Relaxed structures: R-3 ZnTiO3(10-14) on Fm-3m Cs2PtCl6(110)

2 cells of ZnTiO3(10-14) on 1 of Cs2PtCl6(110), with [20-2-1] along [1-10]; the film is strained by +0.1% and −3.6% in the plane and +2.5% along its normal. The learned potential PET-MAD placed the film on the substrate, for up to three pairs of terminations. DFT then relaxed up to 6 Å on each side of the interface, with the rest of the substrate held and the rest of the film rigid, and the same atoms of each slab alone.

The interface (36 Cl, 12 Cs, 84 O, 6 Pt, 28 Ti and 28 Zn atoms), relaxed in r2SCAN+rVV10:
194
Lattice="7.1792 0 0 0 10.153 0 0 0 56" pbc="T T F"
Cl 1.934 5.071 7.178
Cl 5.24 5.074 7.173
Cs 0.004 2.634 8.836
Cl 3.589 2.735 8.817
Pt 3.588 5.075 8.817
Cl 3.586 7.416 8.813
Cs 0 7.516 8.841
Cl 1.934 5.073 10.488
Cl 5.246 5.074 10.484
Cl 1.645 -0.001 10.733
Cl 5.535 10.151 10.733
Pt 0.001 0.001 12.401
Cl 0 2.339 12.4
Cs 3.59 2.548 12.413
Cs 3.593 7.604 12.41
Cl 0 7.816 12.403
Cl 1.654 0 14.058
Cl 5.526 0 14.058
Cl 1.936 5.077 14.34
Cl 5.243 5.077 14.34
Cs 0 2.538 15.993
Cl 3.59 2.738 15.993
Pt 3.59 5.077 15.993
Cl 3.59 7.415 15.993
Cs 0 7.615 15.993
Cl 1.936 5.077 17.647
Cl 5.243 5.077 17.647
Cl 1.654 0 17.929
Cl 5.526 0 17.929
Pt 0 0 19.583
Cl 0 2.339 19.583
Cs 3.59 2.538 19.583
Cs 3.59 7.615 19.583
Cl 0 7.814 19.583
Cl 1.654 0 21.237
Cl 5.526 0 21.237
Cl 1.936 5.077 21.519
Cl 5.243 5.077 21.519
Cs 0.015 2.541 23.169
Cl 3.593 2.738 23.171
Pt 3.589 5.075 23.174
Cl 3.59 7.412 23.18
Cs 0.001 7.62 23.158
Cl 1.93 5.073 24.823
Cl 5.238 5.073 24.832
Cl 5.536 0.046 24.985
Cl 1.69 10.133 25.126
Cl 0.01 2.332 26.748
Cl 7.089 7.809 26.673
Pt 7.136 10.148 26.697
Cs 3.568 2.541 26.786
Cs 3.535 7.587 26.802
Cl 5.379 0.002 28.203
Cl 1.526 10.034 28.412
O 4.392 2.646 29.673
O 4.404 7.697 29.723
O 3.393 5.36 30.347
O 7.057 1.806 30.397
O 7.075 6.816 30.362
O 3.429 0.295 30.459
Ti 5.331 1.26 30.609
Ti 5.311 6.352 30.675
Zn 1.726 1.169 30.811
Zn 1.762 6.248 30.885
Ti 3.897 3.718 31.023
Ti 3.916 8.809 31.079
O 5.699 4.551 31.202
Zn 0.169 8.605 31.183
Zn 0.149 3.539 31.281
O 5.724 9.627 31.293
O 2.131 3.034 31.452
O 2.136 8.114 31.46
O 4.805 2.133 32.159
O 4.812 7.189 32.209
O 1.099 0.16 32.456
O 1.086 5.221 32.46
O 3.715 4.369 33.098
O 3.712 9.423 33.118
O 0.149 7.878 33.228
O 0.143 2.816 33.25
Ti 2.031 3.667 33.457
Ti 2.008 8.744 33.453
Zn 5.565 3.64 33.614
Zn 5.595 8.736 33.609
Zn 4.127 1.117 33.76
Zn 4.122 6.192 33.823
Ti 0.566 1.116 33.941
Ti 0.563 6.192 33.951
O 2.408 1.988 34.17
O 2.397 7.065 34.175
O 6.037 0.425 34.269
O 6.042 5.484 34.275
O 1.463 4.628 34.96
O 1.447 9.705 34.957
O 4.948 2.665 35.239
O 4.957 7.741 35.235
O 0.357 1.806 35.906
O 0.357 6.882 35.906
O 4.015 0.236 35.977
O 4.015 5.312 35.977
Ti 5.837 1.099 36.25
Ti 5.837 6.176 36.25
Zn 2.288 1.104 36.353
Zn 2.288 6.18 36.353
Zn 0.787 3.638 36.614
Zn 0.787 8.715 36.614
Ti 4.419 3.643 36.719
Ti 4.419 8.719 36.719
O 6.24 4.506 36.995
O 6.24 9.583 36.995
O 2.72 2.935 37.066
O 2.72 8.011 37.066
O 5.304 2.069 37.747
O 5.304 7.145 37.747
O 1.627 0.135 38.007
O 1.627 5.211 38.007
O 4.212 4.344 38.691
O 4.212 9.421 38.691
O 0.69 2.774 38.761
O 0.69 7.851 38.761
Ti 2.513 3.637 39.035
Ti 2.513 8.714 39.035
Zn 6.143 3.642 39.138
Zn 6.143 8.718 39.138
Zn 4.642 1.1 39.399
Zn 4.642 6.177 39.399
Ti 1.094 1.104 39.504
Ti 1.094 6.181 39.504
O 2.915 1.968 39.779
O 2.915 7.045 39.779
O 6.574 0.397 39.85
O 6.574 5.473 39.85
O 1.979 4.607 40.532
O 1.979 9.684 40.532
O 5.481 2.673 40.791
O 5.481 7.749 40.791
O 4.544 0.236 41.546
O 0.887 1.806 41.475
O 4.544 5.312 41.546
O 0.887 6.882 41.475
Ti 6.367 1.099 41.819
Ti 6.367 6.176 41.819
Zn 2.818 1.104 41.923
Zn 2.818 6.18 41.923
Zn 1.317 3.638 42.184
Zn 1.317 8.715 42.184
Ti 4.949 3.643 42.288
Ti 4.949 8.719 42.288
O 3.25 2.935 42.635
O 6.77 4.506 42.564
O 3.25 8.011 42.635
O 6.77 9.583 42.564
O 5.834 2.069 43.316
O 5.834 7.145 43.316
O 2.15 0.114 43.573
O 2.15 5.19 43.573
O 4.745 4.326 44.264
O 4.745 9.403 44.264
O 1.205 2.748 44.363
O 1.205 7.825 44.363
Ti 3.04 3.624 44.588
Ti 3.04 8.7 44.588
Zn 6.663 3.62 44.744
Zn 6.663 8.696 44.744
Zn 5.21 1.087 44.934
Zn 5.21 6.163 44.934
Ti 1.584 1.065 45.084
Ti 1.584 6.141 45.084
O 3.466 1.93 45.301
O 3.466 7.006 45.301
O 7.074 0.378 45.432
O 7.074 5.454 45.432
O 2.51 4.585 46.068
O 2.51 9.661 46.068
O 5.974 2.616 46.351
O 5.974 7.693 46.351
O 1.484 1.697 47.089
O 1.484 6.773 47.089
O 5.069 0.197 47.331
Zn 3.476 1.26 47.285
O 5.069 5.273 47.331
Zn 3.476 6.336 47.285
Ti 6.889 1.02 47.512
Ti 6.889 6.096 47.512
Zn 1.851 3.574 47.678
Zn 1.851 8.651 47.678
Ti 5.483 3.474 47.887
Ti 5.483 8.551 47.887
O 0.194 4.446 48.15
O 0.194 9.523 48.15
O 3.71 3.016 48.184
O 3.71 8.092 48.184
O 6.356 2.107 48.834
O 6.356 7.183 48.834

The strained slab of R-3 ZnTiO3(10-14) alone (84 O, 28 Ti and 28 Zn atoms), relaxed in r2SCAN+rVV10:
140
Lattice="7.1792 0 0 0 10.153 0 0 0 33.6" pbc="T T F"
O 4.429 2.635 7.227
O 4.429 7.712 7.227
O 3.41 0.303 7.916
O 7.078 1.736 7.892
O 3.411 5.38 7.915
O 7.077 6.812 7.891
Ti 5.302 1.279 8.179
Ti 5.301 6.356 8.178
Zn 1.758 1.178 8.387
Zn 1.758 6.254 8.386
Ti 3.909 3.734 8.547
Ti 3.909 8.811 8.547
O 5.715 4.544 8.74
O 5.715 9.62 8.74
Zn 0.143 3.496 8.775
Zn 0.143 8.572 8.775
O 2.131 3.048 8.98
O 2.131 8.125 8.98
O 4.812 2.128 9.716
O 4.812 7.205 9.716
O 1.099 0.162 9.995
O 1.099 5.238 9.995
O 3.723 4.368 10.628
O 3.722 9.445 10.628
O 0.146 2.818 10.769
O 0.146 7.895 10.769
Ti 2.03 3.682 10.977
Ti 2.029 8.758 10.977
Zn 5.58 3.66 11.143
Zn 5.58 8.736 11.143
Zn 4.126 1.122 11.327
Zn 4.127 6.199 11.328
Ti 0.572 1.124 11.478
Ti 0.572 6.2 11.478
O 2.407 2.001 11.701
O 2.407 7.077 11.701
O 6.044 0.424 11.803
O 6.044 5.501 11.803
O 1.464 4.637 12.488
O 1.464 9.714 12.489
O 4.957 2.674 12.768
O 4.957 7.75 12.767
O 0.364 1.815 13.435
O 0.364 6.892 13.435
O 4.021 0.245 13.506
O 4.021 5.322 13.506
Ti 5.844 1.109 13.779
Ti 5.844 6.185 13.779
Zn 2.295 1.113 13.883
Zn 2.295 6.19 13.883
Zn 0.794 3.648 14.144
Zn 0.794 8.725 14.144
Ti 4.425 3.652 14.249
Ti 4.425 8.729 14.249
O 6.246 4.516 14.524
O 6.246 9.592 14.524
O 2.726 2.945 14.595
O 2.726 8.021 14.595
O 5.311 2.078 15.276
O 5.311 7.155 15.276
O 1.633 0.144 15.536
O 1.633 5.221 15.536
O 4.218 4.354 16.22
O 4.218 9.43 16.22
O 0.697 2.784 16.291
O 0.697 7.86 16.291
Ti 2.519 3.647 16.564
Ti 2.519 8.723 16.564
Zn 6.149 3.651 16.667
Zn 6.149 8.728 16.667
Zn 4.649 1.11 16.928
Zn 4.649 6.186 16.928
Ti 1.101 1.114 17.033
Ti 1.101 6.19 17.033
O 2.922 1.978 17.308
O 2.922 7.054 17.308
O 6.581 0.406 17.38
O 6.581 5.483 17.38
O 1.986 4.617 18.061
O 1.986 9.693 18.061
O 5.488 2.682 18.321
O 5.488 7.759 18.321
O 0.894 1.815 19.004
O 0.894 6.892 19.004
O 4.551 0.245 19.075
O 4.551 5.322 19.075
Ti 6.374 1.109 19.349
Ti 6.374 6.185 19.349
Zn 2.824 1.113 19.452
Zn 2.824 6.19 19.452
Zn 1.324 3.648 19.713
Zn 1.324 8.725 19.713
Ti 4.955 3.652 19.818
Ti 4.955 8.729 19.818
O 6.776 4.516 20.093
O 6.776 9.592 20.093
O 3.256 2.945 20.164
O 3.256 8.021 20.164
O 5.84 2.078 20.846
O 5.84 7.155 20.846
O 2.156 0.123 21.103
O 2.156 5.2 21.103
O 4.751 4.336 21.794
O 4.751 9.412 21.794
O 1.211 2.758 21.893
O 1.211 7.835 21.893
Ti 3.046 3.634 22.117
Ti 3.046 8.71 22.117
Zn 6.67 3.629 22.273
Zn 6.67 8.706 22.273
Zn 5.217 1.096 22.463
Zn 5.217 6.173 22.463
Ti 1.59 1.075 22.614
Ti 1.59 6.151 22.614
O 3.472 1.94 22.83
O 3.472 7.016 22.83
O 7.081 0.387 22.962
O 7.081 5.464 22.962
O 2.517 4.594 23.598
O 2.517 9.671 23.598
O 5.981 2.626 23.88
O 5.981 7.702 23.88
O 1.49 1.706 24.618
O 1.49 6.783 24.618
Zn 3.482 1.269 24.815
Zn 3.482 6.346 24.815
O 5.075 0.206 24.861
O 5.075 5.283 24.861
Ti 6.895 1.029 25.041
Ti 6.895 6.106 25.041
Zn 1.857 3.584 25.208
Zn 1.857 8.66 25.208
Ti 5.489 3.484 25.416
Ti 5.489 8.561 25.416
O 3.716 3.025 25.713
O 0.2 4.456 25.679
O 3.716 8.102 25.713
O 0.2 9.532 25.679
O 6.362 2.116 26.364
O 6.362 7.193 26.364
